Relaxed structures: Pnma SrZnO2(001) on R3m InSe(0001)

2 cells of SrZnO2(001) on 3 of InSe(0001), with [1-10] along [10-10]; the film is strained by +4.5% and +4.2% in the plane and −2.7% along its normal. The learned potential PET-MAD placed the film on the substrate, for up to three pairs of terminations. DFT then relaxed up to 6 Å on each side of the interface, with the rest of the substrate held and the rest of the film rigid, and the same atoms of each slab alone.

The interface (18 In, 32 O, 18 Se, 16 Sr and 16 Zn atoms), relaxed in r2SCAN+rVV10:
100
Lattice="0 6.9663 0 -6.033 -3.4832 0 0 0 60.48" pbc="T T F"
Se -6.028 -3.477 7.791
Se -4.017 0.006 7.791
Se -2.006 3.489 7.791
In -6.028 -1.155 9.064
In -2.006 -1.155 9.064
In -4.017 2.328 9.064
In -2.011 -1.161 11.859
In -4.022 2.322 11.859
In 0 2.322 11.859
Se -4.022 0 13.13
Se 0 0 13.13
Se -2.011 3.483 13.13
Se -2.011 -1.161 16.234
Se -4.022 2.322 16.234
Se 0 2.322 16.234
In -4.022 -2.322 17.504
In -2.011 1.161 17.504
In 0 4.644 17.504
In -4.022 -2.322 20.292
In -2.011 1.161 20.292
In 0 4.644 20.292
Se -2.011 -1.161 21.562
Se -4.022 2.322 21.562
Se 0 2.322 21.562
Se -4.022 -2.322 24.666
Se -2.011 1.161 24.666
Se 0 4.644 24.666
In -4.009 0.005 25.886
In -0.005 0.001 25.942
In -2.022 3.476 25.964
In -3.994 0.007 28.634
In -6.003 3.489 28.741
In -1.997 3.513 28.787
Se -5.965 1.139 29.94
Se -4.036 -2.248 29.985
Se -2.004 1.148 30.039
O -4.955 2.857 32.266
O -1.937 4.585 32.258
Zn -3.212 3.314 32.837
Zn -0.197 5.06 32.849
Sr -3.102 -0.348 33.084
Sr -0.095 1.397 33.09
O -5.426 0.192 34.038
O -2.416 1.939 34.05
O -3.978 4.648 34.423
O -0.965 6.389 34.418
Sr -4.676 2.376 35.457
Sr -1.663 4.114 35.459
Zn -4.75 -0.978 35.59
Zn -1.738 0.763 35.591
O -3.448 0.246 36.511
O -0.431 1.986 36.508
O -3.344 3.551 37.447
O -0.327 5.293 37.447
Sr -5.069 -0.427 38.446
Sr -2.053 1.314 38.446
Zn -5.017 2.967 38.407
Zn -2.001 4.709 38.407
O -5.783 -2.686 39.644
O -2.767 -0.945 39.644
O -4.273 1.668 39.804
O -1.257 3.41 39.804
Zn -3.509 0.355 41.041
Zn -0.493 2.096 41.041
Sr -3.56 3.929 41.001
Sr -0.543 5.67 41.001
O -4.85 -0.807 42
O -1.834 0.934 42
O -4.918 2.769 42.951
O -1.902 4.51 42.951
Zn -3.243 3.348 43.911
Zn -0.227 5.09 43.911
Sr -3.188 -0.225 43.951
Sr -0.171 1.517 43.951
O -5.491 0.291 45.142
O -2.474 2.033 45.142
O -3.984 4.643 45.314
O -0.968 6.385 45.314
Zn -4.751 -1.006 46.544
Zn -1.734 0.736 46.544
Sr -4.695 2.387 46.506
Sr -1.679 4.128 46.506
O -3.411 0.16 47.504
O -0.395 1.901 47.504
O -3.31 3.476 48.446
O -0.294 5.217 48.446
Zn -5.021 2.955 49.356
Zn -2.005 4.697 49.356
Sr -5.101 -0.385 49.52
Sr -2.085 1.357 49.52
O -5.799 -2.664 50.513
O -2.782 -0.922 50.513
O -4.352 1.793 50.918
O -1.336 3.534 50.918
Sr -3.674 4.106 51.817
Sr -0.657 5.848 51.817
Zn -3.559 0.428 52.153
Zn -0.542 2.17 52.153
O -4.825 -0.863 52.691
O -1.808 0.878 52.691

The strained slab of Pnma SrZnO2(001) alone (32 O, 16 Sr and 16 Zn atoms), relaxed in r2SCAN+rVV10:
64
Lattice="0 6.9663 0 -6.033 -3.4832 0 0 0 33.6" pbc="T T F"
O -4.954 2.883 6.582
O -1.936 4.622 6.583
Zn -3.197 3.322 7.118
Zn -0.18 5.064 7.118
Sr -3.08 -0.364 7.46
Sr -0.065 1.38 7.46
O -5.418 0.202 8.344
O -2.402 1.943 8.344
O -3.971 4.662 8.764
O -0.955 6.404 8.764
Sr -4.668 2.387 9.771
Sr -1.651 4.129 9.771
Zn -4.747 -0.96 9.925
Zn -1.731 0.782 9.925
O -3.45 0.274 10.825
O -0.433 2.016 10.825
O -3.352 3.583 11.771
O -0.335 5.324 11.771
Zn -5.025 2.999 12.731
Zn -2.009 4.74 12.731
Sr -5.077 -0.396 12.77
Sr -2.061 1.345 12.77
O -5.791 -2.655 13.968
O -2.775 -0.913 13.968
O -4.282 1.699 14.128
O -1.265 3.441 14.128
Sr -3.568 3.96 15.325
Sr -0.551 5.702 15.325
Zn -3.517 0.386 15.365
Zn -0.501 2.127 15.365
O -4.859 -0.776 16.325
O -1.842 0.966 16.325
O -4.926 2.8 17.275
O -1.91 4.542 17.275
Zn -3.251 3.379 18.235
Zn -0.235 5.121 18.235
Sr -3.196 -0.193 18.275
Sr -0.179 1.548 18.275
O -5.499 0.322 19.466
O -2.482 2.064 19.466
O -3.992 -2.292 19.639
O -0.976 -0.55 19.639
Sr -4.703 2.418 20.831
Sr -1.687 4.16 20.831
Zn -4.759 -0.975 20.868
Zn -1.743 0.767 20.868
O -3.419 0.191 21.828
O -0.403 1.933 21.828
O -3.318 3.507 22.77
O -0.302 5.249 22.77
Zn -5.029 2.986 23.681
Zn -2.013 4.728 23.681
Sr -5.109 -0.354 23.844
Sr -2.093 1.388 23.844
O -5.807 -2.632 24.837
O -2.791 -0.891 24.837
O -4.36 1.824 25.242
O -1.344 3.566 25.242
Sr -3.682 4.137 26.142
Sr -0.665 5.879 26.142
Zn -3.567 0.459 26.477
Zn -0.55 2.201 26.477
O -4.833 -0.832 27.016
O -1.816 0.91 27.016
